Relaxed structures from a DFT study of TiCl4 adsorbed on chlorinated rutile TiO2(110), with 2.6 terminal Cl and 2.6 bridging Cl per nm²

They can include metastable forms and reference structures, such as a clean host or a free molecule. Learned potentials proposed many of the starting structures, and made any amorphous part.

A slab (Cl10H12O75Ti37), relaxed in r2SCAN+rVV10 with the first 54 atoms held:
134
Lattice="10.9719 0 0 3.3121 10.4601 0 0 0 32" pbc="T T F"
H 0.694 0.504 5
H 3.074 2.247 5
H 5.455 3.991 5
H 7.835 5.734 5
H 10.216 7.477 5
H 12.597 9.221 5
H 6.2 1.511 5.433
O 2.484 1.582 5.391
O 4.865 3.325 5.391
H 8.581 3.255 5.433
H 10.962 4.998 5.433
O 7.245 5.068 5.391
H 2.371 6.741 5.433
O 9.626 6.812 5.391
H 4.751 8.485 5.433
O 12.007 8.555 5.391
H 7.132 10.228 5.433
O 3.415 10.299 5.391
O 6.676 0.872 6.001
O 9.057 2.615 6.001
O 11.438 4.358 6.001
O 2.846 6.102 6.001
O 5.227 7.845 6.001
O 7.608 9.588 6.001
Ti 0 0 7.27
Ti 5.486 0 7.27
O 9.032 0.152 7.27
O 4.321 1.591 7.27
Ti 2.381 1.743 7.27
Ti 7.867 1.743 7.27
O 11.413 1.895 7.27
O 6.701 3.335 7.27
Ti 4.761 3.487 7.27
Ti 10.247 3.487 7.27
O 2.821 3.639 7.27
O 9.082 5.078 7.27
Ti 1.656 5.23 7.27
Ti 7.142 5.23 7.27
O 5.202 5.382 7.27
O 11.463 6.821 7.27
Ti 4.037 6.973 7.27
Ti 9.523 6.973 7.27
O 7.583 7.125 7.27
O 2.871 8.565 7.27
Ti 6.417 8.717 7.27
Ti 11.903 8.717 7.27
O 9.963 8.869 7.27
O 5.252 10.308 7.27
O 6.676 0.872 8.538
O 9.057 2.615 8.538
O 11.438 4.358 8.538
O 2.846 6.102 8.538
O 5.227 7.845 8.538
O 7.608 9.588 8.538
O 2.421 1.745 9.296
O 4.766 3.457 9.294
O 7.166 5.218 9.274
O 9.557 6.976 9.296
O 11.904 8.698 9.291
O 3.335 10.453 9.271
Ti 8.355 6.107 10.436
Ti 13.108 9.571 10.403
O 8.63 0.711 10.53
Ti 1.291 0.918 10.478
O 10.998 2.451 10.529
O 7.138 2.751 10.544
O 2.418 4.202 10.539
Ti 5.895 4.3 10.465
O 9.506 4.493 10.542
O 4.803 5.945 10.522
O 11.892 6.247 10.543
O 7.186 7.685 10.526
O 3.298 7.991 10.535
O 9.568 9.435 10.546
Ti 7.615 9.578 10.53
O 5.689 9.73 10.536
Ti 6.691 0.855 10.57
O 4.767 1.008 10.572
Ti 9.074 2.616 10.55
Ti 11.462 4.344 10.599
Ti 2.863 6.089 10.557
Ti 10.72 7.812 10.62
Ti 3.592 2.611 10.728
Ti 5.235 7.834 10.653
O 2.379 1.719 11.837
O 4.8 3.5 11.835
O 7.17 5.217 11.77
O 9.529 6.965 11.838
O 11.926 8.724 11.836
O 3.314 10.452 11.768
O 11.464 4.345 12.5
O 2.863 6.086 12.494
O 5.239 7.834 12.535
O 7.612 9.562 12.501
O 6.717 0.871 12.577
O 9.066 2.594 12.563
Ti 7.155 5.221 13.539
Ti 3.34 10.447 13.537
Ti 7.894 1.759 13.685
Ti 11.901 8.735 13.727
O 11.416 1.859 13.828
O 6.747 3.34 13.847
O 9.081 5.067 13.828
O 5.261 5.39 13.799
O 11.467 6.835 13.816
Ti 3.939 6.901 13.806
Ti 9.564 6.942 13.827
O 7.574 7.078 13.816
O 2.899 8.585 13.814
Ti 6.487 8.715 13.827
O 9.995 8.857 13.841
O 5.227 10.273 13.812
O 9.071 0.153 13.851
O 4.342 1.597 13.867
O 2.856 3.593 13.871
Ti 10.406 3.564 13.869
Ti 8.682 10.407 13.863
Ti 4.782 3.513 14.043
Ti 1.708 5.215 13.957
Ti 2.38 1.709 14.052
O 11.477 4.367 15.034
O 2.873 6.097 15.011
O 7.596 9.557 14.99
Cl 6.652 0.808 15.647
Cl 9.114 2.632 15.646
Cl 5.238 7.826 15.663
Cl 4.886 3.684 16.243
Cl 9.447 6.891 16.219
Cl 2.27 1.58 16.251
Cl 12.172 8.649 16.257
Ti 10.413 8.637 17.862
Cl 8.338 9.29 18.096
Cl 11.375 10.33 18.871
Cl 10.789 7.043 19.276

A slab (Cl10H12O75Ti37), relaxed in r2SCAN+rVV10 with the first 54 atoms held:
134
Lattice="10.9719 0 0 3.3121 10.4601 0 0 0 32" pbc="T T F"
H 0.694 0.504 5
H 3.074 2.247 5
H 5.455 3.991 5
H 7.835 5.734 5
H 10.216 7.477 5
H 12.597 9.221 5
H 6.2 1.511 5.433
O 2.484 1.582 5.391
O 4.865 3.325 5.391
H 8.581 3.255 5.433
H 10.962 4.998 5.433
O 7.245 5.068 5.391
H 2.371 6.741 5.433
O 9.626 6.812 5.391
H 4.751 8.485 5.433
O 12.007 8.555 5.391
H 7.132 10.228 5.433
O 3.415 10.299 5.391
O 6.676 0.872 6.001
O 9.057 2.615 6.001
O 11.438 4.358 6.001
O 2.846 6.102 6.001
O 5.227 7.845 6.001
O 7.608 9.588 6.001
Ti 0 0 7.27
Ti 5.486 0 7.27
O 9.032 0.152 7.27
O 4.321 1.591 7.27
Ti 2.381 1.743 7.27
Ti 7.867 1.743 7.27
O 11.413 1.895 7.27
O 6.701 3.335 7.27
Ti 4.761 3.487 7.27
Ti 10.247 3.487 7.27
O 2.821 3.639 7.27
O 9.082 5.078 7.27
Ti 1.656 5.23 7.27
Ti 7.142 5.23 7.27
O 5.202 5.382 7.27
O 11.463 6.821 7.27
Ti 4.037 6.973 7.27
Ti 9.523 6.973 7.27
O 7.583 7.125 7.27
O 2.871 8.565 7.27
Ti 6.417 8.717 7.27
Ti 11.903 8.717 7.27
O 9.963 8.869 7.27
O 5.252 10.308 7.27
O 6.676 0.872 8.538
O 9.057 2.615 8.538
O 11.438 4.358 8.538
O 2.846 6.102 8.538
O 5.227 7.845 8.538
O 7.608 9.588 8.538
O 2.418 1.744 9.298
O 4.764 3.456 9.295
O 7.164 5.218 9.277
O 9.549 6.971 9.29
O 11.908 8.701 9.28
O 3.34 10.458 9.267
Ti 5.91 4.307 10.446
Ti 13.108 9.571 10.368
O 8.628 0.708 10.53
Ti 1.294 0.927 10.488
O 10.999 2.453 10.535
O 7.138 2.75 10.545
O 2.418 4.203 10.541
O 9.503 4.488 10.542
O 4.801 5.946 10.524
Ti 8.36 6.119 10.48
O 11.895 6.248 10.534
O 7.182 7.688 10.53
O 3.298 7.992 10.533
O 9.566 9.437 10.545
Ti 7.609 9.593 10.531
O 5.688 9.732 10.54
Ti 6.698 0.847 10.572
O 4.766 1.009 10.573
Ti 9.072 2.62 10.55
Ti 11.462 4.347 10.592
Ti 2.859 6.095 10.553
Ti 5.238 7.83 10.648
Ti 10.673 7.781 10.619
Ti 3.601 2.623 10.732
O 2.383 1.722 11.842
O 4.803 3.5 11.837
O 7.165 5.216 11.775
O 9.531 6.96 11.819
O 11.923 8.72 11.822
O 14.278 10.45 11.768
O 11.462 4.365 12.498
O 2.856 6.094 12.495
O 5.24 7.835 12.539
O 7.615 9.567 12.509
O 6.718 0.868 12.584
O 9.063 2.587 12.566
Ti 7.162 5.225 13.544
Ti 3.331 10.451 13.533
Ti 11.902 8.718 13.635
Ti 7.891 1.752 13.695
O 11.412 1.863 13.813
O 9.081 5.072 13.834
O 5.263 5.394 13.798
Ti 3.943 6.899 13.803
O 7.579 7.083 13.833
O 2.888 8.58 13.817
Ti 6.478 8.736 13.814
O 5.222 10.275 13.815
O 9.065 0.137 13.874
O 4.341 1.599 13.877
O 6.751 3.344 13.852
O 2.856 3.599 13.865
Ti 10.396 3.577 13.852
O 11.469 6.854 13.887
O 9.997 8.857 13.861
Ti 8.69 10.402 13.89
Ti 2.373 1.726 14.039
Ti 4.786 3.508 14.032
Ti 1.701 5.225 13.953
Ti 9.537 6.958 14.05
O 11.479 4.362 15.024
O 2.873 6.1 15.015
O 7.587 9.559 15.001
Cl 9.124 2.638 15.647
Cl 6.666 0.805 15.656
Cl 5.234 7.827 15.663
Cl 2.239 1.607 16.247
Cl 4.877 3.696 16.24
Cl 9.415 6.923 16.275
Cl 12.344 8.837 16.477
Cl 12.387 5.359 17.863
Ti 12.526 7.477 18.234
Cl 3.494 7.875 19.105
Cl 11.007 8.044 19.667

A slab (Cl10H12O75Ti37), relaxed in r2SCAN+rVV10 with the first 54 atoms held:
134
Lattice="10.9719 0 0 3.3121 10.4601 0 0 0 32" pbc="T T F"
H 0.694 0.504 5
H 3.074 2.247 5
H 5.455 3.991 5
H 7.835 5.734 5
H 10.216 7.477 5
H 12.597 9.221 5
H 6.2 1.511 5.433
O 2.484 1.582 5.391
O 4.865 3.325 5.391
H 8.581 3.255 5.433
H 10.962 4.998 5.433
O 7.245 5.068 5.391
H 2.371 6.741 5.433
O 9.626 6.812 5.391
H 4.751 8.485 5.433
O 12.007 8.555 5.391
H 7.132 10.228 5.433
O 3.415 10.299 5.391
O 6.676 0.872 6.001
O 9.057 2.615 6.001
O 11.438 4.358 6.001
O 2.846 6.102 6.001
O 5.227 7.845 6.001
O 7.608 9.588 6.001
Ti 0 0 7.27
Ti 5.486 0 7.27
O 9.032 0.152 7.27
O 4.321 1.591 7.27
Ti 2.381 1.743 7.27
Ti 7.867 1.743 7.27
O 11.413 1.895 7.27
O 6.701 3.335 7.27
Ti 4.761 3.487 7.27
Ti 10.247 3.487 7.27
O 2.821 3.639 7.27
O 9.082 5.078 7.27
Ti 1.656 5.23 7.27
Ti 7.142 5.23 7.27
O 5.202 5.382 7.27
O 11.463 6.821 7.27
Ti 4.037 6.973 7.27
Ti 9.523 6.973 7.27
O 7.583 7.125 7.27
O 2.871 8.565 7.27
Ti 6.417 8.717 7.27
Ti 11.903 8.717 7.27
O 9.963 8.869 7.27
O 5.252 10.308 7.27
O 6.676 0.872 8.538
O 9.057 2.615 8.538
O 11.438 4.358 8.538
O 2.846 6.102 8.538
O 5.227 7.845 8.538
O 7.608 9.588 8.538
O 2.421 1.745 9.296
O 4.766 3.457 9.294
O 7.166 5.218 9.274
O 9.557 6.976 9.296
O 11.904 8.698 9.291
O 3.335 10.453 9.271
Ti 8.354 6.109 10.436
Ti 13.108 9.569 10.402
O 8.63 0.711 10.53
Ti 1.29 0.918 10.478
O 10.998 2.451 10.529
O 7.138 2.751 10.543
O 2.418 4.202 10.539
Ti 5.897 4.297 10.465
O 9.506 4.493 10.541
O 4.803 5.945 10.522
O 11.892 6.247 10.543
O 7.186 7.685 10.526
O 3.298 7.991 10.534
O 9.568 9.435 10.546
Ti 7.616 9.582 10.53
O 5.689 9.73 10.535
Ti 6.695 0.853 10.57
O 4.766 1.008 10.572
Ti 9.076 2.617 10.55
Ti 11.462 4.347 10.599
Ti 2.867 6.088 10.557
Ti 10.72 7.811 10.62
Ti 3.591 2.611 10.728
Ti 5.237 7.835 10.653
O 2.379 1.719 11.836
O 4.8 3.5 11.835
O 7.17 5.217 11.77
O 9.529 6.965 11.837
O 11.926 8.724 11.835
O 3.314 10.452 11.768
O 11.465 4.346 12.5
O 2.864 6.087 12.493
O 5.239 7.834 12.535
O 7.612 9.562 12.5
O 6.717 0.871 12.576
O 9.066 2.594 12.562
Ti 7.157 5.22 13.539
Ti 3.34 10.447 13.536
Ti 7.895 1.758 13.685
Ti 11.902 8.734 13.725
O 11.416 1.859 13.827
O 6.747 3.34 13.847
O 9.081 5.067 13.827
O 5.262 5.391 13.798
O 11.467 6.835 13.815
Ti 3.94 6.901 13.806
Ti 9.564 6.944 13.827
O 7.574 7.078 13.815
O 2.899 8.585 13.815
Ti 6.488 8.715 13.826
O 9.995 8.857 13.84
O 5.227 10.273 13.812
O 9.071 0.153 13.85
O 4.343 1.598 13.866
O 2.856 3.593 13.87
Ti 10.407 3.565 13.869
Ti 8.682 10.408 13.862
Ti 4.783 3.514 14.042
Ti 1.708 5.215 13.956
Ti 2.38 1.709 14.051
O 11.478 4.367 15.034
O 2.873 6.097 15.011
O 7.597 9.557 14.989
Cl 6.651 0.809 15.646
Cl 9.115 2.631 15.645
Cl 5.24 7.825 15.663
Cl 4.886 3.685 16.242
Cl 9.448 6.894 16.218
Cl 2.269 1.582 16.25
Cl 12.171 8.653 16.258
Ti 10.41 8.643 17.861
Cl 8.334 9.29 18.097
Cl 11.37 10.337 18.869
Cl 10.788 7.05 19.275

A slab (Cl10H12O75Ti37), relaxed in r2SCAN+rVV10 with the first 54 atoms held:
134
Lattice="10.9719 0 0 3.3121 10.4601 0 0 0 32" pbc="T T F"
H 0.694 0.504 5
H 3.074 2.247 5
H 5.455 3.991 5
H 7.835 5.734 5
H 10.216 7.477 5
H 12.597 9.221 5
H 6.2 1.511 5.433
O 2.484 1.582 5.391
O 4.865 3.325 5.391
H 8.581 3.255 5.433
H 10.962 4.998 5.433
O 7.245 5.068 5.391
H 2.371 6.741 5.433
O 9.626 6.812 5.391
H 4.751 8.485 5.433
O 12.007 8.555 5.391
H 7.132 10.228 5.433
O 3.415 10.299 5.391
O 6.676 0.872 6.001
O 9.057 2.615 6.001
O 11.438 4.358 6.001
O 2.846 6.102 6.001
O 5.227 7.845 6.001
O 7.608 9.588 6.001
Ti 0 0 7.27
Ti 5.486 0 7.27
O 9.032 0.152 7.27
O 4.321 1.591 7.27
Ti 2.381 1.743 7.27
Ti 7.867 1.743 7.27
O 11.413 1.895 7.27
O 6.701 3.335 7.27
Ti 4.761 3.487 7.27
Ti 10.247 3.487 7.27
O 2.821 3.639 7.27
O 9.082 5.078 7.27
Ti 1.656 5.23 7.27
Ti 7.142 5.23 7.27
O 5.202 5.382 7.27
O 11.463 6.821 7.27
Ti 4.037 6.973 7.27
Ti 9.523 6.973 7.27
O 7.583 7.125 7.27
O 2.871 8.565 7.27
Ti 6.417 8.717 7.27
Ti 11.903 8.717 7.27
O 9.963 8.869 7.27
O 5.252 10.308 7.27
O 6.676 0.872 8.538
O 9.057 2.615 8.538
O 11.438 4.358 8.538
O 2.846 6.102 8.538
O 5.227 7.845 8.538
O 7.608 9.588 8.538
O 2.417 1.745 9.299
O 4.764 3.457 9.296
O 7.165 5.218 9.277
O 9.549 6.971 9.291
O 11.909 8.702 9.281
O 3.341 10.459 9.268
Ti 5.907 4.313 10.446
Ti 13.105 9.576 10.368
O 8.629 0.709 10.53
Ti 1.3 0.92 10.49
O 10.999 2.452 10.536
O 7.138 2.751 10.545
O 2.418 4.203 10.542
O 9.504 4.488 10.542
O 4.801 5.947 10.524
Ti 8.364 6.113 10.481
O 11.895 6.248 10.534
O 7.184 7.687 10.531
O 3.298 7.994 10.533
O 9.567 9.437 10.546
Ti 7.616 9.584 10.531
O 5.69 9.732 10.54
Ti 6.691 0.856 10.573
O 4.767 1.009 10.574
Ti 9.073 2.617 10.551
Ti 11.465 4.341 10.592
Ti 2.855 6.101 10.554
Ti 5.237 7.831 10.649
Ti 10.674 7.781 10.62
Ti 3.599 2.624 10.732
O 2.384 1.722 11.844
O 4.802 3.501 11.837
O 7.166 5.216 11.775
O 9.533 6.96 11.821
O 11.924 8.72 11.823
O 14.279 10.449 11.769
O 11.462 4.366 12.498
O 2.856 6.097 12.495
O 5.239 7.837 12.539
O 7.615 9.568 12.509
O 6.718 0.871 12.585
O 9.063 2.587 12.567
Ti 7.163 5.225 13.544
Ti 3.332 10.451 13.534
Ti 11.901 8.721 13.636
Ti 7.892 1.753 13.696
O 11.412 1.863 13.815
O 9.082 5.073 13.834
O 5.263 5.395 13.797
Ti 3.942 6.9 13.804
O 7.578 7.084 13.831
O 2.887 8.582 13.821
Ti 6.48 8.736 13.814
O 5.222 10.276 13.816
O 9.065 0.138 13.877
O 4.341 1.601 13.879
O 6.751 3.345 13.853
O 2.855 3.6 13.866
Ti 10.396 3.579 13.853
O 11.47 6.857 13.89
O 9.997 8.859 13.861
Ti 8.689 10.405 13.89
Ti 2.372 1.727 14.043
Ti 4.785 3.512 14.032
Ti 1.7 5.227 13.952
Ti 9.538 6.96 14.049
O 11.479 4.362 15.024
O 2.875 6.098 15.014
O 7.587 9.56 15.001
Cl 9.123 2.64 15.649
Cl 6.668 0.803 15.657
Cl 5.237 7.827 15.664
Cl 2.239 1.606 16.25
Cl 4.875 3.699 16.241
Cl 9.409 6.925 16.273
Cl 12.353 8.84 16.495
Cl 12.392 5.372 17.873
Ti 12.522 7.489 18.258
Cl 3.48 7.887 19.151
Cl 10.988 8.05 19.676

A slab (Cl10H12O75Ti37), relaxed in r2SCAN+rVV10 with the first 54 atoms held:
134
Lattice="10.9719 0 0 3.3121 10.4601 0 0 0 32" pbc="T T F"
H 0.694 0.504 5
H 3.074 2.247 5
H 5.455 3.991 5
H 7.835 5.734 5
H 10.216 7.477 5
H 12.597 9.221 5
H 6.2 1.511 5.433
O 2.484 1.582 5.391
O 4.865 3.325 5.391
H 8.581 3.255 5.433
H 10.962 4.998 5.433
O 7.245 5.068 5.391
H 2.371 6.741 5.433
O 9.626 6.812 5.391
H 4.751 8.485 5.433
O 12.007 8.555 5.391
H 7.132 10.228 5.433
O 3.415 10.299 5.391
O 6.676 0.872 6.001
O 9.057 2.615 6.001
O 11.438 4.358 6.001
O 2.846 6.102 6.001
O 5.227 7.845 6.001
O 7.608 9.588 6.001
Ti 0 0 7.27
Ti 5.486 0 7.27
O 9.032 0.152 7.27
O 4.321 1.591 7.27
Ti 2.381 1.743 7.27
Ti 7.867 1.743 7.27
O 11.413 1.895 7.27
O 6.701 3.335 7.27
Ti 4.761 3.487 7.27
Ti 10.247 3.487 7.27
O 2.821 3.639 7.27
O 9.082 5.078 7.27
Ti 1.656 5.23 7.27
Ti 7.142 5.23 7.27
O 5.202 5.382 7.27
O 11.463 6.821 7.27
Ti 4.037 6.973 7.27
Ti 9.523 6.973 7.27
O 7.583 7.125 7.27
O 2.871 8.565 7.27
Ti 6.417 8.717 7.27
Ti 11.903 8.717 7.27
O 9.963 8.869 7.27
O 5.252 10.308 7.27
O 6.676 0.872 8.538
O 9.057 2.615 8.538
O 11.438 4.358 8.538
O 2.846 6.102 8.538
O 5.227 7.845 8.538
O 7.608 9.588 8.538
O 2.418 1.744 9.299
O 4.764 3.456 9.295
O 7.164 5.217 9.277
O 9.549 6.971 9.29
O 11.908 8.702 9.28
O 3.341 10.459 9.267
Ti 5.907 4.312 10.446
Ti 13.108 9.572 10.367
O 8.628 0.708 10.53
Ti 1.297 0.924 10.489
O 11 2.452 10.535
O 7.138 2.75 10.546
O 2.418 4.203 10.541
O 9.503 4.488 10.542
O 4.801 5.947 10.524
Ti 8.365 6.111 10.48
O 11.895 6.248 10.534
O 7.183 7.687 10.53
O 3.298 7.993 10.533
O 9.566 9.437 10.546
Ti 7.614 9.586 10.532
O 5.689 9.731 10.54
Ti 6.695 0.855 10.572
O 4.766 1.009 10.574
Ti 9.073 2.617 10.551
Ti 11.467 4.344 10.592
Ti 2.856 6.1 10.553
Ti 5.24 7.831 10.649
Ti 10.671 7.784 10.619
Ti 3.602 2.621 10.732
O 2.384 1.721 11.843
O 4.803 3.501 11.837
O 7.165 5.217 11.775
O 9.532 6.959 11.819
O 11.923 8.721 11.822
O 14.278 10.45 11.768
O 11.463 4.364 12.497
O 2.856 6.096 12.494
O 5.24 7.835 12.539
O 7.616 9.567 12.509
O 6.718 0.869 12.584
O 9.063 2.587 12.567
Ti 7.163 5.226 13.545
Ti 3.331 10.451 13.534
Ti 11.901 8.72 13.634
Ti 7.89 1.754 13.696
O 11.412 1.862 13.814
O 9.082 5.072 13.834
O 5.263 5.394 13.798
Ti 3.943 6.9 13.803
O 7.579 7.083 13.834
O 2.887 8.581 13.819
Ti 6.48 8.734 13.815
O 5.222 10.275 13.815
O 9.065 0.137 13.876
O 4.341 1.599 13.877
O 6.752 3.344 13.853
O 2.857 3.599 13.865
Ti 10.398 3.575 13.852
O 11.471 6.855 13.887
O 9.997 8.857 13.861
Ti 8.691 10.401 13.89
Ti 2.376 1.723 14.04
Ti 4.785 3.511 14.032
Ti 1.701 5.225 13.952
Ti 9.54 6.957 14.052
O 11.479 4.362 15.024
O 2.874 6.099 15.014
O 7.587 9.56 15.001
Cl 9.125 2.639 15.648
Cl 6.667 0.804 15.657
Cl 5.234 7.828 15.664
Cl 2.24 1.607 16.247
Cl 4.877 3.698 16.241
Cl 9.417 6.924 16.276
Cl 12.354 8.838 16.488
Cl 12.392 5.364 17.868
Ti 12.535 7.481 18.246
Cl 3.505 7.87 19.115
Cl 11.018 8.047 19.681
